Relaxed crystal structures

SrCuSi (P-6m2), relaxed in r2SCAN:
{"group": "P-6m2", "cell": {"a": 4.082, "c": 4.694}, "sites": [["Sr", "1a", 0, 0, 0], ["Cu", "1d", "1/3", "2/3", 0.5], ["Si", "1f", "2/3", "1/3", 0.5]]}

Sr2AuSi3 (Fmmm), no spin, relaxed in r2SCAN:
{"group": "Fmmm", "cell": {"a": 8.366, "b": 14.479, "c": 9.34}, "sites": [["Sr", "8i", 0, 0, 0.2482], ["Sr", "8f", 0.25, 0.25, 0.25], ["Au", "8h", 0, 0.3336, 0], ["Si", "8h", 0, 0.1634, 0], ["Si", "16o", 0.2456, 0.0816, 0]]}

LaPtSi (P63/mmc), relaxed in r2SCAN:
{"group": "P6_3/mmc", "cell": {"a": 4.2, "c": 8.804}, "sites": [["La", "2a", 0, 0, 0], ["Pt", "2c", "1/3", "2/3", 0.25], ["Si", "2d", "1/3", "2/3", 0.75]]}

SrPtSi (P63/mmc), relaxed in r2SCAN:
{"group": "P6_3/mmc", "cell": {"a": 4.126, "c": 9.472}, "sites": [["Sr", "2a", 0, 0, 0], ["Pt", "2c", "1/3", "2/3", 0.25], ["Si", "2d", "1/3", "2/3", 0.75]]}
